Relaxed structures from a DFT study of one NH3 molecule in organosilicate glass (SiCOH) with one methyl group to each Si (modelled as Si22C22O33H66)

They can include metastable forms, forms that only their symmetry keeps from distorting, and reference structures, such as a clean host or a free molecule. Many lattices were held, and may come from another functional. Learned potentials proposed many of the starting structures, and made any amorphous part.

A cell of the film with one added NH3 (22 C, 69 H, 1 N, 33 O and 22 Si atoms), relaxed in r2SCAN+rVV10:
147
Lattice="11.7805 -0.0868 0.4694 -0.0951 12.0112 -0.5051 0.4679 -0.5009 11.1745" pbc="T T T"
H 5.482 9.494 0.047
O 1.113 5.604 0.063
H 5.677 7.733 0.102
O 0.861 10.729 0.474
Si 2.611 5.721 0.706
C 5.46 8.623 0.704
Si 2.486 10.811 0.658
C 10.414 0.18 0.766
H 10.808 1.2 0.77
H 8.153 9.639 0.82
H 2.626 1.235 0.918
H 10.101 3.452 1.006
O 2.918 7.287 0.968
H 7.039 11.634 1.118
O 7.064 2.625 1.221
H 9.214 4.973 1.151
C 8.937 8.953 1.151
H 4.203 0.608 1.363
H 6.282 8.733 1.415
C 3.132 0.509 1.561
H 8.461 8.102 1.649
C 9.519 4.073 1.696
Si 3.895 8.389 1.679
H 10.069 -0.052 1.776
O 2.998 9.764 1.802
H 9.549 9.481 1.881
H 2.54 3.669 2.075
C 6.646 11.752 2.133
H 0.731 1.575 2.175
C 2.745 4.729 2.253
Si 8.045 3.2 2.399
H 10.196 4.395 2.494
H 6.287 10.782 2.492
H 5.884 0.417 2.577
H 2.944 0.777 2.606
H 3.769 4.801 2.638
H 0.403 3.143 2.933
H 6.76 5.227 2.911
H 10.847 1.958 3.032
H 2.067 5.081 3.037
H 5.217 7.032 3.192
O 8.534 1.892 3.261
C 4.423 7.776 3.338
H 11.307 8.99 3.258
C 11.882 2.005 3.372
C 7.052 4.332 3.474
O 9.156 11.456 3.453
Si 7.984 0.455 3.783
H 6.14 3.84 3.826
H 3.644 7.291 3.927
H 9.768 8.417 3.93
H 4.858 8.583 3.939
C 10.639 9.048 4.125
H 7.611 4.652 4.36
H 3.298 11.02 4.413
Si 10.195 10.792 4.522
O 11.558 11.672 4.53
H 4.609 0.26 4.642
Si 0.233 1.343 4.567
H 7.453 8.872 4.822
H 4.088 4.819 5.021
H 11.162 8.622 4.988
O 1.746 1.511 5.117
O 7.277 0.664 5.233
H 0.577 4.921 5.194
H 2.003 7.813 5.345
C 3.98 -0.204 5.408
H 6.526 10.276 5.362
H 4.541 11.348 5.647
H 3.354 8.655 5.678
C 7.069 9.391 5.709
H 0.938 9.903 5.695
H 5.494 5.507 5.839
O 10.966 1.986 6.031
C 4.535 5.006 6.003
N 2.792 7.865 5.99
O 9.472 10.876 5.992
Si 2.857 1.024 6.196
C 1.004 4.884 6.204
H 6.36 8.72 6.2
O 6.195 2.798 6.34
H 1.523 3.926 6.307
H 1.749 5.681 6.283
H 3.883 5.714 6.517
Si 7.146 1.525 6.586
H 7.482 6.57 6.637
O 3.613 2.364 6.693
C 0.592 9.987 6.728
Si 8.463 9.892 6.815
Si 4.807 3.44 6.909
H 2.402 8.156 6.881
O 8.573 2.022 7.11
H 0.358 8.993 7.114
H 11.435 10.461 7.181
O 9.322 8.612 7.305
Si 10.143 2.283 7.39
H 8.202 5.135 7.379
O 2.1 0.378 7.487
C 7.896 6.168 7.569
H 4.876 7.896 7.588
O 6.445 0.586 7.71
O 10.282 3.874 7.69
O 10.757 6.46 7.722
Si 1.777 10.961 7.725
Si 11.442 4.986 7.907
O 3.243 10.252 7.877
Si 9.342 7.19 8.092
O 7.937 10.696 8.134
H 7.092 6.151 8.309
O 4.95 3.691 8.509
H 1.325 7.678 8.489
C 5.136 8.238 8.594
H 10.563 0.229 8.661
H 2.717 6.589 8.701
H 6.226 8.312 8.671
C 10.72 1.299 8.827
Si 6.887 -0.236 9.038
H 11.782 1.464 9.03
H 7.667 3.674 8.958
Si 4.354 9.86 9.002
O 5.481 11.03 9.094
H 2.086 2.867 9.194
C 1.912 7.118 9.223
O 1.171 11.225 9.21
H 4.813 7.461 9.293
O 11.98 4.812 9.443
H 2.918 1.357 9.576
H 10.155 1.576 9.721
O 9.354 7.496 9.691
C 2.774 2.388 9.899
H 2.355 7.833 9.918
Si 4.371 3.293 9.977
C 7.933 3.625 10.015
H 9.023 3.594 10.088
Si 0.793 5.94 10.085
O 7.479 0.763 10.16
O 11.362 9.127 10.364
O 3.621 9.805 10.438
H 7.595 4.561 10.48
O 5.485 2.387 10.746
Si 7.101 2.207 10.84
O 4.178 4.695 10.793
H 2.273 2.377 10.873
Si 10.388 7.918 10.879
Si 12.074 10.498 10.895
H 10.023 -0.35 11.261
O 11.328 6.64 11.251

A cell of the film (22 C, 66 H, 33 O and 22 Si atoms), relaxed in r2SCAN+rVV10:
143
Lattice="11.7805 -0.0868 0.4694 -0.0951 12.0112 -0.5051 0.4679 -0.5009 11.1745" pbc="T T T"
O 1.085 5.563 -0.001
O 0.861 10.757 0.262
C 10.472 0.217 0.519
H 10.917 1.216 0.525
Si 2.446 10.814 0.641
Si 2.556 5.675 0.7
H 7.914 9.331 0.692
H 2.814 1.236 0.932
H 5.491 8.926 0.893
H 10.225 3.582 1.091
O 2.806 7.231 1.07
C 8.797 8.805 1.066
H 7.265 11.698 1.064
O 7.204 2.727 1.187
H 9.314 5.091 1.194
H 10.119 0.001 1.533
H 8.447 7.921 1.61
C 3.121 0.473 1.653
H 4.215 0.462 1.652
H 5.663 7.368 1.705
C 9.612 4.2 1.757
C 5.263 8.383 1.816
H 9.302 9.466 1.771
O 2.72 9.752 1.841
H 2.552 3.557 1.987
H 0.776 1.514 2.07
Si 3.437 8.31 2.125
C 2.708 4.617 2.203
H 6.082 0.577 2.386
Si 8.133 3.299 2.406
H 6.349 10.925 2.38
C 6.885 -0.148 2.541
H 2.784 0.77 2.649
H 10.258 4.536 2.575
H 3.73 4.717 2.589
H 5.805 8.863 2.638
C 0.156 2.05 2.79
H 0.437 3.106 2.775
H 10.896 1.892 2.937
H 6.775 5.288 2.937
H 2.018 4.911 3
H 11.274 9.058 3.071
O 8.624 1.989 3.266
O 9.25 11.536 3.421
C 7.081 4.384 3.477
Si 8.081 0.537 3.752
H 6.176 3.855 3.794
H 9.788 8.475 3.846
C 3.054 7.821 3.867
H 1.976 7.707 4.021
C 10.682 9.089 3.992
H 3.536 6.874 4.127
H 3.42 11.2 4.146
H 7.611 4.692 4.385
H 4.675 0.512 4.483
Si 0.275 1.367 4.485
Si 10.285 10.825 4.465
O 11.664 11.683 4.486
H 3.416 8.578 4.574
H 11.273 8.63 4.791
H 7.49 8.872 4.879
H 0.548 4.973 5.037
O 1.748 1.6 5.119
H 4.079 4.862 5.068
C 4.072 -0.045 5.205
O 7.346 0.717 5.197
H 1.379 9.88 5.349
H 6.633 10.351 5.336
H 4.657 11.467 5.396
C 7.139 9.466 5.733
O 10.928 2.016 5.858
H 5.454 5.577 5.931
C 1.037 5.006 6.018
H 1.692 5.882 6.031
O 9.599 10.891 5.951
Si 2.905 1.047 6.119
H 1.653 4.106 6.114
C 4.511 5.035 6.058
O 6.196 2.817 6.312
H 6.404 8.863 6.274
H 7.688 6.567 6.352
C 1.125 9.634 6.385
Si 7.187 1.567 6.555
H 3.824 5.671 6.621
H 1.379 8.585 6.555
O 3.618 2.376 6.72
Si 8.566 9.962 6.802
Si 4.821 3.442 6.924
H 11.821 9.646 6.966
O 8.603 2.101 7.08
H 8.261 5.15 7.242
Si 10.196 2.326 7.269
C 7.975 6.201 7.344
O 9.401 8.671 7.303
O 2.226 0.236 7.355
Si 1.981 10.78 7.542
O 10.377 3.913 7.568
O 10.817 6.505 7.639
O 6.508 0.616 7.685
Si 11.52 5.04 7.782
H 5.173 7.854 7.824
O 3.471 10.224 7.912
H 7.095 6.252 7.992
Si 9.386 7.201 7.993
O 8.074 10.802 8.112
H 10.726 0.254 8.469
O 4.997 3.703 8.517
H 1.474 7.721 8.47
C 10.854 1.325 8.655
H 11.921 1.512 8.816
H 2.844 6.643 8.819
C 5.369 8.258 8.822
H 7.743 3.789 8.928
H 6.453 8.354 8.947
O 1.14 10.991 8.914
Si 7 -0.159 9.029
Si 4.535 9.885 9.095
H 2.169 2.801 9.203
O 5.641 11.081 9.151
O 12.101 4.851 9.298
C 1.985 7.163 9.261
H 3.067 1.313 9.523
H 5.018 7.517 9.549
H 10.322 1.571 9.578
O 9.312 7.399 9.606
C 2.876 2.325 9.891
Si 4.427 3.311 9.992
C 8.024 3.739 9.982
H 9.116 3.693 10.036
Si 0.824 5.947 10.013
H 2.365 7.878 9.994
O 7.59 0.887 10.108
O 11.261 9.075 10.313
H 7.707 4.68 10.451
O 3.778 9.846 10.521
Si 12.06 10.446 10.681
Si 7.21 2.316 10.816
O 5.588 2.481 10.775
O 4.153 4.715 10.785
Si 10.322 7.841 10.811
H 2.373 2.253 10.862
H 10.076 -0.272 11.021
O 11.309 6.588 11.155

A cell of the film (22 C, 66 H, 33 O and 22 Si atoms), relaxed in r2SCAN+rVV10:
143
Lattice="11.7805 -0.0868 0.4694 -0.0951 12.0112 -0.5051 0.4679 -0.5009 11.1745" pbc="T T T"
O 1.084 5.558 -0.005
O 0.85 10.739 0.276
C 10.467 0.21 0.536
H 10.916 1.208 0.543
Si 2.553 5.67 0.701
H 7.904 9.306 0.715
Si 2.435 10.808 0.653
H 2.782 1.231 0.949
H 5.476 8.95 0.855
H 10.216 3.595 1.122
O 2.802 7.225 1.075
C 8.791 8.78 1.081
H 7.243 11.685 1.084
O 7.204 2.712 1.198
H 9.293 5.097 1.224
H 10.113 -0.005 1.55
H 5.663 7.371 1.623
H 8.447 7.893 1.623
C 3.098 0.47 1.667
H 4.192 0.469 1.662
C 9.594 4.206 1.786
C 5.269 8.384 1.77
H 9.299 9.44 1.786
O 2.72 9.745 1.849
H 2.533 3.552 1.991
H 0.769 1.542 2.092
Si 3.45 8.306 2.118
C 6.774 11.857 2.059
C 2.698 4.612 2.204
H 6.067 0.572 2.41
Si 8.118 3.292 2.424
H 6.332 10.921 2.409
H 10.233 4.545 2.609
H 3.72 4.704 2.592
H 5.832 8.842 2.589
H 2.762 0.761 2.665
C 0.135 2.064 2.809
H 0.403 3.124 2.803
H 10.879 1.895 2.945
H 6.742 5.271 2.941
H 2.01 4.912 3.001
H 11.273 9.058 3.076
O 8.611 1.984 3.285
O 9.243 11.528 3.427
C 7.05 4.37 3.486
Si 8.073 0.529 3.768
H 6.147 3.835 3.797
C 3.104 7.818 3.868
H 9.795 8.467 3.859
H 2.029 7.695 4.043
C 10.685 9.087 4
H 3.598 6.875 4.122
H 3.397 11.215 4.156
H 7.571 4.683 4.398
H 4.645 0.534 4.499
Si 0.249 1.372 4.5
Si 10.281 10.82 4.472
O 11.657 11.685 4.491
H 3.472 8.58 4.566
H 11.283 8.632 4.797
H 7.488 8.877 4.877
H 0.514 4.98 5.029
O 1.718 1.618 5.142
H 4.059 4.858 5.078
C 4.043 -0.029 5.219
O 7.347 0.702 5.217
H 6.62 10.345 5.346
H 1.402 9.862 5.361
H 4.632 11.484 5.408
C 7.134 9.461 5.735
O 10.889 2 5.873
H 5.433 5.573 5.942
C 1.015 5.004 6.005
H 1.673 5.878 6.016
O 9.595 10.885 5.958
Si 2.874 1.056 6.138
H 1.628 4.102 6.089
C 4.491 5.03 6.069
O 6.162 2.797 6.3
H 6.404 8.849 6.273
H 7.675 6.566 6.358
C 1.134 9.623 6.395
Si 7.165 1.563 6.566
H 3.803 5.665 6.632
H 1.387 8.575 6.577
O 3.587 2.38 6.747
Si 8.558 9.959 6.807
Si 4.802 3.437 6.932
H 11.828 9.635 6.96
O 8.57 2.119 7.102
H 8.248 5.148 7.246
Si 10.167 2.325 7.285
C 7.962 6.198 7.35
O 9.391 8.669 7.312
O 2.19 0.239 7.367
O 10.365 3.911 7.578
O 10.805 6.501 7.647
Si 1.97 10.781 7.555
O 6.488 0.613 7.698
Si 11.511 5.037 7.782
H 5.158 7.873 7.823
O 3.471 10.253 7.924
H 7.083 6.249 7.998
Si 9.374 7.197 8
O 8.061 10.801 8.115
H 10.689 0.254 8.49
O 5.003 3.697 8.522
H 1.465 7.729 8.481
C 10.823 1.324 8.672
H 11.892 1.507 8.826
H 2.839 6.653 8.82
C 5.359 8.271 8.822
H 6.444 8.365 8.942
O 1.127 10.978 8.927
Si 6.994 -0.156 9.039
H 7.751 3.811 8.958
Si 4.53 9.898 9.107
H 2.175 2.786 9.21
O 5.639 11.09 9.18
O 12.108 4.848 9.291
C 1.979 7.167 9.266
H 3.08 1.303 9.536
H 5.012 7.527 9.546
H 10.298 1.576 9.598
O 9.299 7.392 9.613
C 2.884 2.315 9.899
Si 4.432 3.307 9.998
C 8.03 3.75 10.011
Si 0.822 5.942 10.011
H 2.357 7.878 10.004
O 7.598 0.894 10.106
H 9.123 3.705 10.067
O 11.245 9.068 10.326
H 7.711 4.684 10.491
O 3.767 9.848 10.53
Si 12.049 10.435 10.696
Si 7.215 2.316 10.827
O 5.593 2.48 10.783
O 4.155 4.711 10.79
Si 10.311 7.827 10.819
H 2.381 2.246 10.87
H 10.071 -0.274 11.038
O 11.301 6.574 11.15

A cell of the film with one added NH3 (22 C, 69 H, 1 N, 33 O and 22 Si atoms), relaxed in r2SCAN+rVV10:
147
Lattice="11.9226 0.101 -0.072 0.0994 11.7058 -0.0318 -0.0716 -0.0326 11.9666" pbc="T T T"
O 4.64 4.708 -0.004
O 0.734 1.445 0.217
O 2.252 3.619 0.188
O 6.185 0.181 0.316
Si 4.6 0.554 0.393
O 4.455 2.156 0.491
Si 3.763 3.596 0.795
Si 10.12 10.607 0.81
O 7.078 4.604 1.037
O 8.499 10.623 1.017
H 2.852 8.547 1.113
H 4.354 7.609 1.154
O 10.584 0.361 1.262
Si 11.794 1.408 1.517
H 8.4 2.026 1.535
H 0.263 5.585 1.53
H 2.806 6.816 1.477
H 8.004 7.509 1.531
Si 7.301 11.582 1.543
C 3.376 7.738 1.634
H 11.971 9.233 1.631
H 10.462 8.314 1.68
O 4.088 11.573 1.701
O 11.132 2.856 1.829
C 10.899 9.302 1.852
C 7.831 1.456 2.276
O 9.363 4.725 2.31
Si 7.812 5.194 2.354
C 7.686 7.028 2.459
H 7.003 2.088 2.61
C 3.787 3.922 2.603
C 0.15 5.346 2.594
H 6.651 7.326 2.65
O 6.403 10.781 2.66
Si 10.8 4.139 2.758
H 1.377 11.424 2.814
H 3.373 4.903 2.857
H 10.783 9.537 2.916
C 0.928 0.747 2.988
H 4.824 3.911 2.957
H 1.128 5.028 2.968
H 11.79 6.365 3.046
H 8.491 1.281 3.133
H 1.82 1.375 3.082
Si 4.835 11.052 3.069
H 3.234 3.156 3.156
H 8.296 7.424 3.278
Si 3.563 8.168 3.42
O 7.087 4.473 3.631
O 4.125 9.697 3.558
H 0.38 0.799 3.935
H 1.18 8.609 3.944
H 5.098 1.549 4.121
O 4.683 7.177 4.097
O 10.765 3.627 4.309
C 4.637 0.608 4.436
C 2.004 8.058 4.411
H 1.697 7.013 4.525
H 3.604 0.827 4.729
H 1.584 3.329 4.745
H 11.403 7.576 5.145
Si 7.182 4.721 5.239
H 5.168 0.262 5.33
H 2.149 8.467 5.419
H 2.758 4.171 5.51
H 9.664 7.338 5.458
O 6.678 6.231 5.552
Si 5.295 7.074 5.604
H 6.215 9.332 5.573
N 2.015 3.486 5.654
O 8.746 4.68 5.66
Si 10.141 3.867 5.794
H 5.16 3.443 5.876
C 10.631 7.572 5.918
H 9.344 1.552 6.048
H 6.62 2.448 5.993
H 0.156 11.382 5.993
H 1.907 11.187 6.107
C 6.218 3.453 6.157
H 1.3 3.962 6.206
H 10.575 8.578 6.345
C 5.647 8.745 6.303
O 4.205 6.219 6.476
H 4.725 9.291 6.531
O 11.144 4.834 6.644
C 1.024 11.569 6.634
C 9.895 2.268 6.667
H 1.054 0.946 6.768
H 10.842 1.804 6.955
H 6.278 3.666 7.23
Si 10.978 6.344 7.247
H 6.249 8.667 7.213
H 3.668 1.336 7.511
H 9.316 2.434 7.583
O 0.99 9.091 7.947
H 4.735 11.646 7.998
Si 3.918 6.159 8.081
O 0.443 6.535 8.121
H 3.83 3.702 8.214
H 2.212 4.396 8.246
Si 0.844 10.682 8.236
H 8.277 11.324 8.225
O 9.745 6.337 8.317
C 4.166 0.871 8.369
O 2.914 7.378 8.456
C 3.238 4.538 8.593
H 4.966 1.542 8.7
Si 1.358 7.727 8.749
O 5.337 6.439 8.824
O 11.315 11.065 8.85
O 9.952 8.828 9.102
O 7.623 7.632 9.251
O 2.014 11.091 9.286
C 8.521 11.323 9.293
Si 9.219 7.405 9.424
H 6.059 3.74 9.472
H 5.202 9.537 9.47
H 8.532 0.659 9.646
Si 10.062 10.372 9.621
Si 2.974 0.54 9.733
H 11.222 3.055 9.719
H 3.235 4.48 9.687
H 7.673 10.897 9.839
H 0.274 4.429 9.883
Si 6.167 7.323 9.905
H 7.739 3.896 10.015
O 2.169 1.904 10.1
C 6.716 3.676 10.345
C 5.318 8.887 10.343
C 11.812 3.686 10.394
C 1.157 7.918 10.569
H 6.69 2.648 10.723
H 4.318 8.696 10.743
H 0.155 8.24 10.864
H 1.862 8.684 10.913
O 3.855 11.694 11.024
C 9.623 6.791 11.114
H 1.396 6.984 11.091
H 5.884 9.443 11.099
Si 1.242 2.607 11.235
H 11.138 4.077 11.163
O 6.389 6.406 11.234
H 10.701 6.652 11.238
O 10.376 10.302 11.216
H 9.135 5.832 11.313
Si 6.161 4.851 11.651
H 9.28 7.5 11.872

A cell of the film with one added NH3 (22 C, 69 H, 1 N, 33 O and 22 Si atoms), relaxed in r2SCAN+rVV10:
147
Lattice="11.9226 0.101 -0.072 0.0994 11.7058 -0.0318 -0.0716 -0.0326 11.9666" pbc="T T T"
O 4.594 4.75 -0.016
O 2.206 3.667 0.083
O 0.809 1.429 0.295
O 6.125 0.217 0.375
Si 4.543 0.595 0.465
O 4.39 2.198 0.47
Si 3.689 3.641 0.754
Si 10.054 10.62 0.801
O 10.523 0.405 1.11
O 6.996 4.621 1.094
H 3.017 8.73 1.129
O 8.44 10.645 1.06
H 4.631 8.005 1.206
H 0.131 5.615 1.406
H 3.2 6.986 1.378
Si 11.751 1.383 1.515
H 8.38 2.072 1.526
H 8.075 7.486 1.506
C 3.621 7.965 1.631
H 11.935 9.268 1.59
Si 7.27 11.638 1.582
O 11.128 2.849 1.818
H 10.414 8.395 1.809
O 4.061 11.691 1.822
C 10.883 9.38 1.88
C 7.83 1.509 2.284
O 9.309 4.656 2.316
Si 7.786 5.202 2.382
C 0.077 5.388 2.476
C 7.758 7.042 2.454
H 7.018 2.15 2.645
C 3.649 3.973 2.563
Si 10.786 4.144 2.726
H 6.747 7.4 2.673
O 6.383 10.865 2.738
H 3.301 4.986 2.788
H 1.079 5.101 2.807
H 1.323 11.372 2.786
H 11.715 6.406 2.929
H 10.839 9.707 2.925
C 0.732 0.617 3.046
H 4.665 3.892 2.968
H 8.513 1.314 3.119
H 3.006 3.264 3.095
H 8.418 7.413 3.247
Si 4.826 11.175 3.177
H 1.505 1.315 3.385
Si 3.663 8.287 3.448
O 7.043 4.545 3.682
O 4.1 9.847 3.714
H 0.032 0.459 3.873
H 1.24 8.577 3.857
O 4.817 7.345 4.131
H 8.149 10.311 4.075
H 5.128 1.69 4.191
O 10.826 3.681 4.289
H 1.792 6.96 4.338
C 2.059 8.021 4.328
C 4.671 0.753 4.525
N 8.954 10.518 4.669
H 3.638 0.969 4.818
H 9.351 9.618 4.938
H 11.531 7.474 5.173
Si 7.222 4.804 5.281
H 5.207 0.416 5.42
H 2.131 8.352 5.372
H 9.777 7.32 5.457
H 8.571 10.917 5.526
O 8.8 4.721 5.629
O 6.762 6.327 5.608
Si 5.391 7.196 5.648
H 6.328 9.451 5.674
H 9.366 1.546 5.835
Si 10.173 3.862 5.766
C 10.746 7.512 5.932
H 5.202 3.579 5.967
H 0.154 11.304 6.038
H 6.644 2.552 6.083
C 6.261 3.566 6.242
H 1.911 11.165 6.172
H 10.741 8.519 6.363
C 5.754 8.848 6.388
C 9.851 2.226 6.544
O 4.263 6.36 6.479
H 4.832 9.39 6.623
O 11.167 4.766 6.689
C 1.008 11.506 6.693
H 0.986 0.885 6.858
H 10.77 1.745 6.887
H 6.339 3.793 7.31
Si 10.997 6.276 7.278
H 6.355 8.748 7.297
H 9.196 2.347 7.414
H 3.765 1.182 7.591
H 2.272 4.345 7.831
O 0.966 9.018 8.006
H 3.9 3.682 8.072
Si 3.92 6.146 8.055
O 0.412 6.466 8.235
H 8.305 11.329 8.157
H 4.852 11.565 8.204
O 9.703 6.303 8.274
Si 0.837 10.61 8.292
C 3.216 4.482 8.369
C 4.223 0.781 8.501
O 2.891 7.313 8.517
H 4.97 1.505 8.847
Si 1.34 7.664 8.826
O 5.306 6.362 8.88
O 11.318 11.016 8.915
O 9.912 8.796 9.051
O 7.594 7.59 9.239
C 8.508 11.306 9.233
O 2.026 11.009 9.326
H 3.014 4.363 9.439
Si 9.193 7.368 9.39
H 5.159 9.481 9.41
H 6.041 3.701 9.531
H 8.519 0.636 9.608
Si 10.02 10.324 9.612
H 7.633 10.882 9.737
Si 2.959 0.469 9.806
H 11.13 2.833 9.763
H 0.144 4.233 9.77
Si 6.145 7.293 9.914
O 2.134 1.839 10.094
H 7.718 3.891 10.071
C 5.296 8.87 10.308
C 11.722 3.534 10.363
C 6.698 3.669 10.405
C 1.15 7.89 10.644
H 4.305 8.692 10.735
H 6.684 2.652 10.812
H 0.151 8.227 10.933
H 1.863 8.653 10.976
H 5.873 9.46 11.029
H 11.062 3.973 11.119
H 10.716 6.549 11.126
C 9.644 6.759 11.071
O 3.775 11.654 11.143
Si 1.21 2.563 11.224
H 1.377 6.961 11.182
O 10.248 10.209 11.215
H 9.109 5.837 11.317
O 6.39 6.417 11.265
Si 6.124 4.868 11.683
H 9.403 7.502 11.836

A cell of the film with one added NH3 (22 C, 69 H, 1 N, 33 O and 22 Si atoms), relaxed in r2SCAN+rVV10:
147
Lattice="11.9226 0.101 -0.072 0.0994 11.7058 -0.0318 -0.0716 -0.0326 11.9666" pbc="T T T"
O 0.621 1.431 0.133
O 4.555 4.759 0.109
O 2.21 3.549 0.315
O 6.226 0.241 0.462
Si 4.635 0.604 0.489
O 4.476 2.202 0.625
Si 10.074 10.572 0.839
Si 3.72 3.617 0.915
O 7.054 4.553 0.997
H 4.419 7.941 1.166
H 2.838 8.739 1.158
O 8.482 10.599 1.197
O 10.63 0.265 1.362
H 2.952 6.988 1.405
H 7.97 7.485 1.445
Si 11.792 1.383 1.502
H 10.481 8.2 1.452
H 11.969 9.153 1.473
H 0.282 5.552 1.621
C 3.427 7.947 1.634
C 10.9 9.176 1.712
Si 7.298 11.578 1.712
H 8.48 1.967 1.795
O 11.087 2.814 1.801
O 4.08 11.601 1.763
O 9.339 4.677 2.262
Si 7.795 5.17 2.304
C 7.685 7.006 2.384
C 7.861 1.41 2.503
H 6.659 7.309 2.612
C 3.72 4.005 2.713
C 0.12 5.284 2.671
H 7.049 2.072 2.821
Si 10.757 4.079 2.759
H 10.796 9.302 2.796
O 6.349 10.783 2.79
H 1.503 11.5 2.767
C 1.02 0.812 2.929
H 3.347 5.018 2.896
H 1.885 1.481 2.959
H 4.75 3.976 3.085
H 1.074 4.948 3.085
H 11.737 6.29 3.136
H 8.326 7.402 3.18
Si 4.785 11.121 3.165
H 3.119 3.308 3.304
H 8.481 1.187 3.379
Si 3.561 8.267 3.448
O 7.074 4.495 3.609
O 4.007 9.824 3.703
H 0.508 0.872 3.895
H 1.164 8.553 3.956
H 5.056 1.663 4.128
O 4.754 7.329 4.067
O 10.676 3.524 4.291
C 2.003 8.009 4.407
C 4.599 0.733 4.478
H 1.736 6.949 4.46
H 3.561 0.95 4.751
H 11.396 7.661 5.139
Si 7.19 4.775 5.212
H 5.126 0.422 5.386
H 2.121 8.37 5.436
O 6.722 6.301 5.5
H 9.662 7.416 5.47
O 8.748 4.707 5.639
Si 5.374 7.197 5.569
H 6.401 9.413 5.557
Si 10.134 3.875 5.787
H 5.138 3.585 5.871
C 10.636 7.633 5.923
H 6.557 2.528 5.985
H 0.234 11.381 6.079
C 6.196 3.547 6.151
H 9.223 1.641 6.258
C 5.804 8.844 6.279
H 1.99 11.307 6.263
O 4.251 6.395 6.439
H 10.589 8.625 6.383
O 11.185 4.878 6.526
H 4.908 9.429 6.514
C 9.881 2.347 6.776
C 1.061 11.608 6.761
H 0.993 0.987 6.941
H 10.819 1.828 6.99
H 6.274 3.761 7.223
Si 11.005 6.353 7.198
H 6.401 8.725 7.189
H 3.663 1.229 7.538
H 9.42 2.597 7.739
H 2.267 4.423 7.868
H 8.271 10.783 7.949
H 3.89 3.72 7.964
Si 3.951 6.186 8.022
O 1.056 9.098 8.011
O 0.462 6.545 8.085
H 4.739 11.568 8.07
C 3.25 4.521 8.342
O 9.774 6.288 8.271
Si 0.87 10.675 8.339
C 4.174 0.806 8.409
O 2.932 7.347 8.515
H 4.977 1.494 8.693
O 5.355 6.412 8.811
Si 1.373 7.7 8.776
O 11.316 11.002 8.911
H 8.46 0.483 9.026
C 8.474 11.098 8.979
O 10.03 8.711 9.216
O 7.66 7.561 9.266
H 3.122 4.362 9.417
Si 9.252 7.291 9.435
H 5.281 9.527 9.407
O 2.01 11.1 9.424
H 5.712 3.801 9.498
H 11.32 3.222 9.635
Si 10.014 10.299 9.591
H 7.613 10.809 9.593
Si 3.009 0.537 9.81
H 7.446 3.807 9.888
H 0.505 4.495 9.868
Si 6.183 7.295 9.895
O 2.236 1.924 10.157
C 6.442 3.671 10.302
C 5.37 8.891 10.294
C 0.015 3.683 10.415
C 1.132 7.839 10.597
H 6.373 2.641 10.665
H 4.361 8.733 10.686
N 9.194 2.072 10.898
H 0.123 8.154 10.873
H 10.01 1.472 11.025
H 1.833 8.588 10.982
H 5.941 9.446 11.047
O 3.835 0.039 11.125
H 8.38 1.497 11.119
H 11.261 4.227 11.08
C 9.612 6.573 11.091
H 1.355 6.889 11.098
H 9.154 5.583 11.193
O 6.339 6.394 11.244
O 10.165 10.42 11.203
Si 1.244 2.612 11.25
H 10.687 6.465 11.253
H 9.249 2.771 11.64
Si 6.062 4.846 11.664
H 9.206 7.207 11.883
